Relaxed structures from a DFT study of these cases:
- an O vacancy with added 2 F near the interface of amorphous SiO2 on amorphous InGaZnO4 (model 2)
- an O vacancy near the interface of amorphous SiO2 on amorphous InGaZnO4 (model 2)

They can include metastable forms and reference structures, such as a clean host or a free molecule. Learned potentials proposed many of the starting structures, and made any amorphous part.

A periodic cell (F2Ga20In20O149Si35Zn20), relaxed in r2SCAN:
246
Lattice="11 0 0 0 11 0 0 0 26.7144" pbc="T T T"
O 4.868 3.454 0.043
In 8.384 5.722 0.033
In 10.998 9.025 0.131
O 3.652 9.074 0.112
O 6.84 1.425 0.279
Zn 8.815 1.153 0.387
O 7.396 3.863 0.501
Zn 10.784 3.466 0.592
O 6.588 6.865 0.613
O 6.844 9.464 0.792
Zn 5.767 0.043 0.932
O 9.754 10.582 0.986
Zn 2.68 7.6 1.226
Ga 2.469 10.664 1.2
O 9.779 7.836 1.373
Zn 2.335 2.708 1.67
O 3.913 6.241 1.73
O 1.469 9.235 1.787
O 4.165 0.035 1.855
O 9.605 2.432 1.886
O 0.887 4.288 2.084
O 8.985 5.378 2.077
O 1.552 0.977 2.159
Zn 10.719 6.428 2.316
In 8.493 9.246 2.264
Zn 10.539 0.75 2.495
In 7.914 3.463 2.613
In 5.703 6.659 2.554
O 1.468 6.91 2.913
O 3.311 3.306 3.175
In 2.772 5.298 3.25
O 6.579 2.079 3.415
O 7.421 7.676 3.411
Ga 4.536 10.266 3.523
O 8.909 10.85 3.532
O 6.722 5.101 3.642
Ga 1.591 8.621 3.645
O 3.497 8.768 3.72
O 6.348 10.224 3.729
In 0.031 3.606 3.822
Ga 8.462 6.034 3.828
Zn 4.782 2.441 4.03
Zn 1.913 0.916 4.28
O 0.146 1.66 4.341
Ga 7.324 0.706 4.435
O 9.116 4.111 4.418
O 4.412 6.281 4.429
O 10.04 6.761 4.423
O 3.837 0.653 4.512
O 0.89 10.048 4.607
O 1.494 4.691 5.132
Zn 6.864 8.709 5.097
Zn 10.047 0.1 5.169
Ga 5.713 5.177 5.331
Ga 3.69 7.742 5.459
O 1.76 7.803 5.548
O 4.564 3.672 5.641
O 8.603 1.365 5.654
O 5.011 9.049 5.946
Ga 2.747 3.654 6.14
In 0.212 6.353 6.121
O 6.642 6.77 6.117
O 8.298 9.585 6.079
O 6.15 0.983 6.237
O 2.36 1.832 6.314
In 9.006 3.272 6.417
O 7.024 4.261 6.411
In 4.268 0.112 6.527
Ga 1.065 9.498 6.456
O 10.963 10.982 6.942
O 3.956 6.712 7.037
O 9.529 5.333 7.148
Zn 6.107 2.728 7.244
Zn 7.827 0.419 7.294
Ga 7.713 5.823 7.327
O 2.668 9.896 7.258
Ga 0.864 1.502 7.411
O 10.853 3.03 7.431
O 10.839 8.334 7.437
Zn 5.554 7.784 7.476
Ga 9.023 8.858 7.567
O 2.782 4.138 7.909
O 8.011 2.296 8.131
O 1.045 6.117 8.186
Ga 2.952 5.976 8.363
O 8.172 7.433 8.37
O 4.395 0.629 8.594
Zn 10.979 4.525 8.664
O 8.347 10.15 8.772
Zn 3.312 2.517 8.861
O 5.383 3.075 9
O 1.639 1.443 9.088
O 7.171 5.262 9.072
O 5.397 8.752 9.053
Ga 0.638 7.823 9.214
In 3.515 9.719 9.166
O 2.554 7.755 9.545
Ga 8.579 2.712 9.806
O 4.158 5.77 9.805
Ga 8.697 6.183 9.815
Ga 5.636 4.654 9.918
O 0.485 9.582 10.019
Zn 9.82 10.58 9.996
O 9.928 1.512 10.184
O 9.471 4.392 10.157
O 10.309 7.079 10.236
In 7.026 8.954 10.282
In 5.263 1.347 10.415
Ga 0.665 1.995 10.518
O 3.671 2.635 10.842
O 1.02 3.809 10.847
O 7.334 2.163 11.1
Ga 3.689 7.087 11.12
O 3.477 10.595 11.054
O 7.867 7.129 11.185
O 6.085 10.629 11.311
O 8.722 9.741 11.507
Ga 2.72 3.907 11.653
In 1.553 10.114 11.726
O 5.891 4.742 11.755
Zn 10.552 4.667 11.915
O 5.29 7.862 11.873
O 0.893 1.097 12.097
O 2.972 5.68 12.223
In 9.649 7.951 12.242
O 2.692 8.265 12.266
In 7.642 0.409 12.415
Zn 6.902 3.387 12.677
In 4.391 9.65 12.74
In 6.683 6.415 12.771
O 10.755 6.295 12.85
Zn 1.455 7.021 13.123
O 0.293 9.066 13.285
O 2.603 3.404 13.429
O 6.193 1.819 13.494
O 10.333 3.449 13.614
O 8.068 4.719 13.55
O 8.168 7.564 13.845
O 2.438 10.491 13.79
O 8.973 0.678 13.864
In 0.955 2.092 13.887
In 3.486 5.07 14.235
O 5.568 10.461 14.206
O 5.295 6.203 14.424
Si 1.138 9.845 14.47
Si 9.167 4.074 14.584
Si 5.612 0.976 14.762
O 0.175 0.055 15.005
O 2.165 6.484 15.018
Si 9.535 10.949 15.154
O 4.172 1.559 15.25
O 8.301 2.998 15.441
Si 8.178 8.078 15.377
O 9.006 9.451 15.371
O 4.026 8.212 15.616
O 1.634 2.455 15.739
Si 5.31 7.226 15.717
O 1.439 8.894 15.738
O 9.848 4.983 15.771
O 6.609 8.143 15.813
Si 2.513 7.729 16.004
O 6.606 1.109 16.054
Si 3.161 2.428 16.14
O 3.846 4.013 16.165
O 9.2 0.755 16.505
Si 7.991 1.819 16.495
O 8.851 7.192 16.536
O 5.112 6.221 16.976
Si 9.397 5.793 17.103
Si 4.673 4.735 17.422
O 2.515 7.395 17.573
O 3.178 1.992 17.686
O 5.945 3.845 17.762
O 7.984 2.371 18.014
O 8.25 5.023 17.951
O 10.565 6.111 18.183
O 0.775 0.824 18.472
Si 7.387 3.779 18.503
O 3.736 4.8 18.713
Si 2.065 1.798 18.828
Si 2.575 7.878 19.11
O 2.995 9.435 19.263
O 9.901 9.81 19.313
O 1.476 3.194 19.37
Si 10.92 0.056 19.628
Si 10.882 6.522 19.725
O 1.141 7.532 19.748
O 2.969 1.046 19.958
O 3.67 7.073 19.963
O 7.266 3.78 20.107
Si 3.876 5.495 20.178
O 9.705 7.411 20.426
Si 2.643 10.534 20.402
O 10.067 1.113 20.53
O 0.198 5.16 20.565
Si 9.355 8.976 20.641
O 1.062 10.444 20.627
Si 1.349 4.021 20.759
O 5.341 5.378 20.788
O 7.771 9.106 21.042
O 2.744 4.793 21.086
Si 6.532 4.473 21.377
O 3.399 10.285 21.794
O 1.12 2.92 21.919
O 9.969 9.868 21.905
Si 9.639 0.5 21.979
O 8.012 0.53 22.148
O 7.566 5.401 22.16
O 5.843 3.38 22.337
Si 7.412 10.015 22.365
O 5.811 9.926 22.547
Si 4.476 10.703 22.879
O 10.457 1.267 23.129
O 4.768 1.229 23.186
Si 0.778 2.189 23.321
O 9.766 4.791 23.439
O 9.006 7.248 23.389
Si 8.425 5.722 23.492
Si 5.251 2.719 23.669
O 1.977 1.165 23.836
O 7.994 9.586 23.8
O 3.94 3.42 24.315
O 1.037 5.917 24.26
O 3.692 10.149 24.336
O 0.655 3.339 24.415
Si 9.012 8.492 24.42
Si 10.915 4.769 24.564
O 3.145 7.61 24.576
O 6.413 2.686 24.798
O 7.613 5.49 24.839
O 10.43 9.017 24.882
Si 2.635 0.391 25.06
Si 2.122 6.525 25.291
O 5.631 8.475 25.276
Si 4.031 8.714 25.333
F 3.901 1.039 25.803
O 3.113 5.361 25.833
O 8.204 8.003 25.781
Si 3.513 3.792 25.87
F 10.051 2.104 26.018
O 10.328 4.947 26.08
O 1.695 10.778 26.171
Si 6.365 2.905 26.417
O 2.303 2.956 26.517
O 1.377 7.281 26.507
Si 6.742 8.223 26.456

A periodic cell (F2Ga20In20O149Si35Zn20), relaxed in r2SCAN:
246
Lattice="11 0 0 0 11 0 0 0 26.7144" pbc="T T T"
O 4.841 3.48 0.003
O 3.472 9.125 0.044
In 8.35 5.741 0.074
In 10.876 9.033 0.133
O 6.771 1.423 0.275
Zn 8.733 1.134 0.418
O 7.369 3.853 0.525
Zn 10.535 3.535 0.68
O 6.645 6.837 0.741
Zn 5.633 0.015 0.76
O 6.721 9.437 0.835
O 9.668 10.584 1.026
Zn 2.618 7.612 1.176
Ga 2.448 10.57 1.17
O 9.646 7.859 1.383
Zn 2.232 2.606 1.721
O 3.88 6.303 1.707
O 4.128 0.014 1.84
O 1.378 9.196 1.788
O 9.52 2.403 1.958
O 0.912 4.1 2.02
O 9.014 5.341 2.115
O 1.541 0.895 2.226
In 8.364 9.271 2.304
Zn 10.615 6.571 2.405
Zn 10.507 0.715 2.518
In 5.651 6.671 2.607
In 7.836 3.452 2.656
O 1.412 6.864 2.917
O 3.45 3.359 2.95
In 2.756 5.277 3.198
O 6.542 2.053 3.454
O 7.384 7.655 3.466
Ga 4.522 10.265 3.498
Ga 1.57 8.591 3.644
O 8.873 10.84 3.573
O 6.685 5.085 3.656
O 3.469 8.767 3.722
In 10.973 3.581 3.797
O 6.327 10.194 3.763
Ga 8.421 6.008 3.862
Zn 4.73 2.425 4.005
Zn 1.868 0.847 4.309
O 0.115 1.645 4.361
O 9.085 4.109 4.448
O 4.372 6.264 4.423
O 3.814 0.641 4.506
Ga 7.29 0.691 4.475
O 9.989 6.772 4.457
O 0.858 10.013 4.618
O 1.47 4.646 5.082
Zn 6.831 8.691 5.138
Zn 10.013 0.087 5.193
Ga 5.662 5.147 5.346
Ga 3.66 7.724 5.463
O 1.733 7.772 5.546
O 4.494 3.657 5.597
O 8.579 1.358 5.685
O 4.976 9.023 5.966
Ga 2.698 3.631 6.141
In 0.183 6.325 6.132
O 6.6 6.737 6.13
O 8.269 9.573 6.107
O 6.132 0.951 6.256
O 2.33 1.803 6.314
In 8.992 3.258 6.443
O 6.977 4.229 6.42
In 4.242 0.091 6.522
Ga 1.036 9.472 6.464
O 3.933 6.675 7.029
O 10.938 10.96 6.954
O 9.498 5.312 7.152
Zn 7.816 0.395 7.319
Zn 6.108 2.684 7.272
Ga 7.679 5.795 7.332
O 2.641 9.876 7.258
Ga 0.84 1.48 7.422
O 10.846 3.021 7.447
O 10.817 8.312 7.445
Zn 5.519 7.753 7.493
Ga 9.001 8.835 7.586
O 2.752 4.117 7.908
O 7.998 2.278 8.151
O 1.025 6.096 8.184
Ga 2.93 5.956 8.364
O 8.144 7.406 8.368
O 4.374 0.616 8.589
Zn 10.995 4.494 8.708
O 8.33 10.125 8.794
Zn 3.294 2.496 8.857
O 5.358 3.058 9.005
O 1.623 1.418 9.094
O 7.154 5.234 9.079
O 5.372 8.734 9.061
Ga 0.622 7.812 9.219
In 3.494 9.71 9.167
O 2.536 7.741 9.539
Ga 8.564 2.7 9.826
O 4.141 5.756 9.802
Ga 8.68 6.166 9.812
Ga 5.616 4.635 9.924
O 0.466 9.569 10.03
Zn 9.798 10.569 10.02
O 9.919 1.502 10.189
O 9.455 4.38 10.167
O 10.293 7.063 10.231
In 6.998 8.938 10.3
In 5.232 1.332 10.427
Ga 0.655 1.987 10.522
O 3.642 2.627 10.839
O 1.006 3.813 10.819
O 7.313 2.151 11.106
Ga 3.682 7.085 11.116
O 3.468 10.593 11.053
O 7.856 7.117 11.18
O 6.066 10.621 11.314
O 8.7 9.732 11.523
Ga 2.706 3.913 11.644
In 1.544 10.115 11.727
O 5.869 4.734 11.758
Zn 10.541 4.666 11.916
O 5.285 7.861 11.866
O 0.892 1.101 12.101
O 2.961 5.683 12.217
In 9.641 7.945 12.239
O 2.687 8.266 12.26
In 7.612 0.397 12.435
Zn 6.898 3.385 12.674
O 10.757 6.296 12.843
In 6.679 6.407 12.768
In 4.378 9.644 12.751
Zn 1.452 7.028 13.134
O 0.288 9.068 13.284
O 2.59 3.412 13.418
O 6.173 1.83 13.494
O 8.072 4.723 13.523
O 10.333 3.451 13.603
O 8.976 0.708 13.846
O 8.165 7.565 13.834
O 2.436 10.489 13.787
In 0.953 2.097 13.892
In 3.482 5.073 14.231
O 5.585 10.468 14.194
O 5.293 6.207 14.41
Si 1.132 9.85 14.468
Si 9.167 4.086 14.569
Si 5.606 0.982 14.763
O 0.171 0.067 14.994
O 2.169 6.493 15.024
Si 9.528 10.973 15.139
O 4.156 1.541 15.247
O 8.987 9.479 15.339
O 8.293 3.019 15.429
Si 8.178 8.094 15.361
O 4.03 8.227 15.578
O 1.642 2.48 15.736
O 9.854 5.005 15.74
Si 5.309 7.237 15.699
O 1.436 8.901 15.734
O 6.61 8.15 15.801
Si 2.523 7.747 16.001
O 6.6 1.131 16.051
Si 3.168 2.438 16.136
O 3.883 4.011 16.141
O 9.195 0.778 16.49
Si 7.987 1.844 16.489
O 8.873 7.221 16.514
O 5.109 6.235 16.957
Si 9.417 5.819 17.076
Si 4.672 4.751 17.416
O 2.558 7.444 17.571
O 3.19 2.027 17.685
O 5.946 3.887 17.811
O 8.267 5.051 17.916
O 7.986 2.403 18.003
O 10.598 6.135 18.141
O 0.782 0.855 18.415
Si 7.412 3.818 18.505
O 3.688 4.827 18.669
Si 2.064 1.82 18.815
Si 2.614 7.913 19.116
O 9.911 9.833 19.245
O 3.044 9.46 19.291
O 1.456 3.208 19.362
Si 10.929 0.077 19.567
Si 10.904 6.55 19.686
O 1.174 7.545 19.728
O 2.955 1.076 19.949
O 3.702 7.081 19.954
O 7.353 3.838 20.111
Si 3.86 5.496 20.145
O 9.726 7.435 20.375
Si 2.644 10.565 20.42
O 10.088 1.131 20.482
O 0.182 5.187 20.533
Si 9.378 9.002 20.578
O 1.054 10.445 20.555
Si 1.328 4.052 20.737
O 5.323 5.309 20.73
O 7.796 9.125 20.94
O 2.725 4.817 21.062
Si 6.537 4.473 21.361
O 3.299 10.364 21.848
Si 9.653 0.507 21.927
O 1.076 2.996 21.93
O 9.978 9.877 21.859
O 8.034 0.546 22.085
O 7.46 5.471 22.197
O 5.787 10.031 22.224
Si 7.377 10.045 22.235
O 5.901 3.329 22.296
Si 4.474 10.651 22.894
O 10.448 1.282 23.09
O 4.784 1.2 23.208
Si 0.723 2.251 23.312
O 8.96 7.262 23.437
O 9.631 4.788 23.463
Si 8.321 5.763 23.53
Si 5.294 2.67 23.618
O 7.855 9.571 23.709
O 1.936 1.351 23.959
O 3.997 3.477 24.237
O 3.998 9.9 24.23
O 0.903 5.942 24.26
O 0.533 3.373 24.441
Si 8.896 8.549 24.412
Si 10.79 4.795 24.57
O 3.079 7.486 24.657
O 6.423 2.705 24.79
O 7.527 5.534 24.891
O 10.295 9.126 24.895
Si 1.983 6.496 25.324
Si 3.971 8.689 25.286
O 5.52 8.217 25.43
Si 2.359 1.195 25.5
F 3.942 0.896 25.715
Si 3.557 3.795 25.767
O 8.127 8.061 25.796
O 2.836 5.208 25.915
F 9.959 2.136 26.075
O 10.243 4.971 26.105
O 1.572 0.087 26.31
O 2.412 2.669 26.3
Si 6.354 2.911 26.403
O 1.237 7.255 26.538
Si 6.682 8.166 26.524

A periodic cell (F2Ga20In20O149Si35Zn20), relaxed in HSE06:
246
Lattice="11 0 0 0 11 0 0 0 26.7144" pbc="T T T"
In 8.32 5.666 0.035
O 3.514 9.137 0.021
In 10.899 9.027 0.137
O 6.761 1.382 0.26
Zn 8.74 1.114 0.383
O 7.356 3.812 0.521
Zn 10.514 3.526 0.681
O 6.68 6.812 0.731
Zn 5.637 10.954 0.741
O 6.758 9.402 0.844
O 9.693 10.579 1.017
Zn 2.668 7.637 1.164
Ga 2.46 10.597 1.175
O 9.713 7.886 1.423
Zn 2.229 2.644 1.722
O 3.928 6.337 1.73
O 1.421 9.204 1.782
O 4.146 10.997 1.845
O 9.483 2.373 1.912
O 0.876 4.099 2.028
O 9.013 5.336 2.078
O 1.565 0.919 2.221
In 8.414 9.266 2.299
Zn 10.663 6.535 2.37
Zn 10.512 0.739 2.504
In 5.703 6.673 2.606
In 7.859 3.441 2.659
O 1.453 6.868 2.918
O 3.445 3.395 2.957
In 2.815 5.319 3.218
O 6.554 2.07 3.47
O 7.416 7.658 3.462
Ga 4.529 10.281 3.515
Ga 1.596 8.598 3.641
O 8.877 10.833 3.568
O 6.718 5.094 3.657
O 3.484 8.786 3.748
In 0.027 3.608 3.842
Ga 8.455 6.005 3.825
O 6.327 10.203 3.787
Zn 4.732 2.443 4.007
Zn 1.874 0.85 4.312
O 0.12 1.659 4.33
O 9.113 4.092 4.419
O 4.409 6.289 4.431
O 10.03 6.728 4.433
O 3.826 0.652 4.527
Ga 7.302 0.693 4.464
O 0.878 10.014 4.615
O 1.498 4.67 5.092
Zn 6.85 8.699 5.141
Zn 10.029 0.1 5.184
Ga 5.696 5.161 5.345
Ga 3.679 7.741 5.473
O 1.748 7.788 5.548
O 4.511 3.692 5.585
O 8.58 1.355 5.677
O 4.995 9.031 5.984
In 0.209 6.354 6.122
O 6.609 6.733 6.147
O 8.287 9.572 6.12
Ga 2.726 3.656 6.152
O 6.139 0.961 6.28
O 2.33 1.841 6.306
In 8.989 3.253 6.416
O 7.004 4.231 6.42
In 4.271 0.09 6.538
Ga 1.063 9.492 6.466
O 10.974 10.983 6.937
O 3.925 6.703 7.043
O 9.516 5.317 7.116
Zn 7.829 0.391 7.316
Zn 6.139 2.693 7.292
Ga 7.702 5.796 7.333
O 2.665 9.891 7.271
Ga 0.853 1.509 7.419
O 10.835 3.029 7.41
Zn 5.524 7.754 7.506
O 10.84 8.337 7.45
Ga 9.021 8.837 7.594
O 2.783 4.142 7.911
O 8.024 2.283 8.153
O 1.024 6.109 8.175
Ga 2.93 5.977 8.378
O 8.178 7.398 8.355
O 4.378 0.624 8.606
Zn 10.918 4.538 8.63
O 8.346 10.119 8.801
Zn 3.297 2.524 8.883
O 5.378 3.073 9.02
O 1.616 1.472 9.095
O 7.158 5.259 9.078
O 5.394 8.747 9.073
Ga 0.625 7.826 9.229
In 3.517 9.708 9.176
O 2.534 7.745 9.546
Ga 8.581 2.704 9.829
O 4.149 5.775 9.812
Ga 8.673 6.191 9.824
Ga 5.624 4.658 9.929
Zn 9.801 10.576 10.039
O 9.464 4.395 10.148
O 0.469 9.576 10.052
O 9.931 1.511 10.208
O 10.284 7.088 10.232
In 7.004 8.97 10.31
In 5.255 1.352 10.416
Ga 0.663 1.992 10.548
O 3.679 2.641 10.859
O 1.023 3.791 10.902
O 7.332 2.16 11.112
Ga 3.676 7.079 11.14
O 3.46 10.563 11.059
O 7.845 7.144 11.185
O 6.073 10.649 11.303
O 8.691 9.74 11.535
Ga 2.722 3.896 11.689
In 1.544 10.107 11.742
O 5.907 4.756 11.757
Zn 10.552 4.669 11.927
O 5.27 7.867 11.89
O 0.91 1.095 12.121
O 2.982 5.669 12.243
In 9.631 7.955 12.246
O 2.677 8.256 12.27
In 7.606 0.408 12.441
Zn 6.905 3.394 12.684
O 10.746 6.314 12.829
In 6.672 6.425 12.774
In 4.364 9.641 12.754
Zn 1.44 7.032 13.159
O 0.288 9.063 13.294
O 6.191 1.829 13.504
O 2.619 3.412 13.462
O 10.338 3.437 13.618
O 8.077 4.709 13.563
O 8.156 7.565 13.84
O 2.432 10.473 13.793
O 8.943 0.649 13.877
In 0.967 2.107 13.901
O 5.566 10.474 14.178
In 3.485 5.086 14.257
O 5.295 6.21 14.423
Si 1.128 9.845 14.476
Si 9.176 4.064 14.591
Si 5.611 0.978 14.762
O 0.163 0.055 15
O 2.174 6.499 15.036
O 4.172 1.551 15.249
Si 9.526 10.935 15.162
Si 8.177 8.07 15.374
O 9.021 9.43 15.375
O 8.323 2.987 15.454
O 4.035 8.224 15.592
O 1.655 2.455 15.744
Si 5.313 7.236 15.711
O 1.441 8.9 15.741
O 9.875 4.978 15.755
O 6.611 8.151 15.809
O 6.604 1.109 16.049
Si 2.529 7.751 16.011
Si 3.181 2.436 16.14
O 3.882 4.013 16.155
O 9.186 0.734 16.512
Si 7.989 1.809 16.5
O 8.838 7.165 16.517
O 5.111 6.233 16.963
Si 9.433 5.79 17.086
Si 4.691 4.746 17.419
O 2.563 7.441 17.576
O 3.212 2.021 17.685
O 5.979 3.891 17.775
O 8.32 5 17.948
O 7.973 2.363 18.015
O 10.613 6.149 18.134
O 0.812 0.85 18.42
Si 7.423 3.788 18.504
O 3.736 4.811 18.691
Si 2.092 1.811 18.817
Si 2.632 7.906 19.12
O 9.946 9.83 19.238
O 3.06 9.451 19.29
O 1.488 3.198 19.365
Si 10.957 0.073 19.566
Si 10.923 6.548 19.68
O 1.197 7.532 19.734
O 2.987 1.063 19.943
O 3.724 7.077 19.95
O 7.329 3.815 20.104
Si 3.88 5.496 20.159
O 9.754 7.438 20.371
Si 2.67 10.557 20.416
O 10.108 1.127 20.469
O 0.196 5.178 20.512
Si 9.407 9.003 20.567
O 1.081 10.448 20.558
Si 1.344 4.052 20.73
O 5.329 5.318 20.774
O 7.827 9.124 20.926
O 2.731 4.826 21.061
Si 6.551 4.468 21.363
O 10 9.881 21.845
O 3.333 10.348 21.837
Si 9.672 0.508 21.912
O 1.088 3.004 21.925
O 8.057 0.542 22.074
O 7.501 5.461 22.168
O 5.824 10.027 22.208
Si 7.413 10.039 22.224
O 5.932 3.326 22.306
Si 4.51 10.639 22.876
O 10.458 1.29 23.072
O 4.805 1.191 23.185
Si 0.728 2.258 23.302
O 8.977 7.26 23.429
O 9.658 4.8 23.455
Si 8.344 5.763 23.507
Si 5.311 2.654 23.611
O 7.891 9.567 23.698
O 1.932 1.353 23.952
O 4.017 3.465 24.225
O 4.055 9.882 24.211
O 0.927 5.939 24.273
O 0.542 3.378 24.43
Si 8.921 8.541 24.409
Si 10.806 4.799 24.569
O 3.111 7.481 24.649
O 6.43 2.677 24.789
O 7.531 5.524 24.852
O 10.315 9.111 24.905
Si 2.018 6.494 25.322
Si 4.01 8.681 25.272
O 5.553 8.201 25.436
Si 2.362 1.205 25.489
F 3.939 0.899 25.682
Si 3.576 3.786 25.749
O 8.156 8.046 25.79
O 2.877 5.208 25.901
F 9.948 2.138 26.042
O 10.24 4.968 26.094
O 1.592 0.099 26.311
O 2.422 2.676 26.284
Si 6.349 2.866 26.399
O 1.283 7.255 26.537
Si 6.719 8.143 26.522
O 4.846 3.455 26.706

A periodic cell (F2Ga20In20O149Si35Zn20), relaxed in HSE06:
246
Lattice="11 0 0 0 11 0 0 0 26.7144" pbc="T T T"
O 4.624 3.311 0.006
O 3.555 8.993 0.065
In 10.994 9.114 0.104
O 6.755 1.457 0.293
Zn 8.629 1.101 0.441
O 7.118 3.924 0.58
Zn 5.546 10.983 0.59
O 6.666 6.901 0.743
O 6.806 9.504 0.789
O 9.706 10.662 0.945
Zn 10.504 3.99 0.975
Ga 2.684 10.572 0.99
Zn 2.668 7.58 1.19
O 9.782 8.029 1.455
O 9.475 2.45 1.623
Zn 2.309 2.634 1.738
O 3.954 6.27 1.733
O 1.547 9.234 1.774
O 9.088 5.347 1.974
O 4.247 10.855 1.958
O 1.666 0.889 2.054
O 0.997 4.143 2.172
Zn 10.617 0.821 2.345
In 8.408 9.339 2.288
Zn 10.702 6.736 2.444
In 7.872 3.417 2.615
In 5.715 6.676 2.616
O 1.516 6.898 2.969
O 3.461 3.347 3.06
In 2.849 5.301 3.23
O 7.471 7.638 3.438
O 6.621 2.06 3.501
O 8.953 10.918 3.507
O 6.78 5.082 3.634
Ga 1.712 8.663 3.593
Ga 4.643 10.217 3.584
Ga 8.502 5.982 3.772
O 3.586 8.723 3.806
O 6.449 10.165 3.848
In 0.164 3.659 4.016
Zn 4.792 2.396 4.051
Zn 1.979 0.82 4.16
O 0.218 1.657 4.161
O 9.169 4.043 4.344
O 10.071 6.671 4.424
Ga 7.389 0.682 4.481
O 4.462 6.252 4.45
O 3.897 0.613 4.562
O 0.981 10.043 4.598
Zn 10.146 0.147 5.102
O 1.593 4.723 5.169
Zn 6.927 8.656 5.167
Ga 5.763 5.152 5.339
Ga 3.723 7.722 5.498
O 4.609 3.666 5.644
O 1.792 7.815 5.589
O 8.674 1.348 5.684
O 5.05 9.023 6.014
O 6.653 6.737 6.149
O 8.36 9.568 6.105
Ga 2.82 3.663 6.19
In 0.262 6.413 6.152
O 6.206 0.966 6.297
O 2.374 1.869 6.29
In 9.011 3.261 6.404
O 7.076 4.244 6.415
Ga 1.133 9.513 6.458
In 4.339 0.078 6.567
O 0.032 0.002 6.89
O 9.568 5.331 7.087
O 3.966 6.693 7.067
Zn 7.897 0.407 7.317
Zn 6.161 2.713 7.284
O 10.883 3.046 7.348
Ga 7.759 5.816 7.332
O 2.714 9.915 7.302
Ga 0.908 1.521 7.397
Zn 5.561 7.75 7.525
O 10.893 8.359 7.462
Ga 9.075 8.858 7.594
O 2.824 4.149 7.947
O 8.059 2.305 8.152
O 1.053 6.119 8.207
Ga 2.958 5.986 8.403
O 8.236 7.41 8.351
O 4.417 0.64 8.63
Zn 10.943 4.537 8.602
O 8.385 10.132 8.799
Zn 3.329 2.52 8.902
O 5.419 3.095 9.024
O 1.636 1.489 9.088
O 7.188 5.287 9.072
O 5.426 8.754 9.086
Ga 0.652 7.841 9.249
In 3.553 9.721 9.204
O 2.561 7.758 9.572
Ga 8.605 2.72 9.832
O 4.173 5.789 9.836
Ga 8.701 6.211 9.835
Ga 5.655 4.683 9.927
O 9.495 4.411 10.135
O 0.489 9.592 10.06
Zn 9.823 10.591 10.056
O 9.954 1.525 10.197
O 10.307 7.11 10.258
In 7.035 8.993 10.311
In 5.31 1.386 10.421
Ga 0.686 1.996 10.546
O 3.712 2.645 10.872
O 1.044 3.789 10.918
O 7.364 2.173 11.124
O 3.462 10.559 11.086
Ga 3.679 7.084 11.164
O 7.853 7.158 11.19
O 6.09 10.662 11.299
O 8.707 9.754 11.543
Ga 2.745 3.894 11.699
O 5.933 4.767 11.754
In 1.548 10.105 11.763
Zn 10.575 4.677 11.928
O 5.268 7.876 11.909
O 0.907 1.095 12.122
O 2.985 5.669 12.258
In 9.633 7.962 12.265
O 2.672 8.252 12.302
In 7.608 0.41 12.458
Zn 6.913 3.404 12.695
In 6.667 6.439 12.782
In 4.358 9.64 12.773
O 10.742 6.313 12.851
Zn 1.434 7.034 13.187
O 0.276 9.068 13.307
O 6.186 1.837 13.501
O 2.618 3.41 13.47
O 10.325 3.446 13.625
O 8.063 4.721 13.591
O 8.14 7.584 13.846
O 2.416 10.476 13.817
O 8.928 0.635 13.908
In 0.952 2.113 13.895
O 5.57 10.481 14.177
In 3.466 5.088 14.276
O 5.273 6.221 14.427
Si 1.111 9.847 14.496
Si 9.165 4.066 14.607
Si 5.599 0.987 14.758
O 0.145 0.053 15.025
O 2.155 6.492 15.073
O 4.152 1.546 15.234
Si 9.511 10.924 15.193
Si 8.143 8.073 15.386
O 9.015 9.415 15.414
O 8.319 2.979 15.465
O 4.003 8.228 15.617
O 1.632 2.463 15.737
Si 5.284 7.243 15.718
O 9.854 4.973 15.783
O 6.572 8.173 15.801
O 1.412 8.894 15.757
Si 2.501 7.752 16.045
O 6.58 1.119 16.051
Si 3.159 2.423 16.131
O 3.871 3.994 16.158
O 9.157 0.724 16.54
Si 7.968 1.808 16.512
O 8.752 7.133 16.527
O 5.086 6.229 16.964
Si 9.386 5.781 17.107
Si 4.659 4.745 17.424
O 2.528 7.47 17.616
O 3.165 1.967 17.665
O 5.941 3.9 17.813
O 7.93 2.354 18.027
O 8.301 4.978 17.995
O 10.563 6.191 18.135
O 0.734 0.806 18.391
Si 7.384 3.772 18.538
O 3.66 4.817 18.661
Si 2.01 1.783 18.77
Si 2.576 7.905 19.17
O 9.861 9.786 19.231
O 1.395 3.193 19.257
O 2.983 9.449 19.377
Si 10.853 0.055 19.54
Si 10.855 6.552 19.692
O 1.141 7.517 19.774
O 2.882 1.077 19.937
O 3.663 7.05 19.984
O 7.27 3.766 20.139
Si 3.791 5.46 20.148
O 9.936 1.124 20.36
O 9.692 7.432 20.405
O 0.098 5.149 20.479
Si 2.564 10.588 20.46
Si 1.244 4.014 20.642
Si 9.302 8.991 20.575
O 0.969 10.488 20.578
O 5.225 5.225 20.768
O 7.718 9.051 20.947
O 2.623 4.778 21.015
Si 6.452 4.406 21.383
Si 9.432 0.558 21.801
O 0.979 2.913 21.79
O 9.852 9.95 21.816
O 7.818 0.513 21.945
O 3.224 10.437 21.887
O 7.372 5.455 22.156
Si 7.275 9.985 22.227
O 5.84 3.261 22.334
O 5.687 9.884 22.282
O 10.101 1.465 22.948
Si 4.401 10.572 22.956
Si 0.488 2.267 23.167
O 4.812 1.081 23.331
O 9.564 4.884 23.409
O 8.852 7.319 23.375
Si 8.232 5.818 23.465
Si 5.223 2.595 23.652
O 7.857 9.637 23.708
O 1.48 1.232 23.957
O 3.861 3.331 24.199
O 3.871 9.776 24.231
O 0.426 3.429 24.272
O 0.845 5.982 24.293
Si 8.886 8.578 24.393
Si 10.715 4.843 24.514
O 6.325 2.751 24.838
O 7.428 5.557 24.81
O 3.171 7.295 24.758
O 10.293 9.113 24.879
Si 4.002 8.59 25.292
Si 1.977 6.39 25.377
O 5.592 8.261 25.392
Si 1.331 1.213 25.569
Si 3.361 3.554 25.715
O 8.165 8.039 25.784
O 2.663 4.987 25.911
F 10.82 1.636 25.963
O 10.113 4.889 26.037
O 2.213 2.458 26.245
O 1.487 10.775 26.23
F 4.023 0.591 26.28
Si 6.19 2.892 26.45
Si 6.731 8.218 26.511
O 1.259 7.177 26.585
In 8.197 5.67 26.691
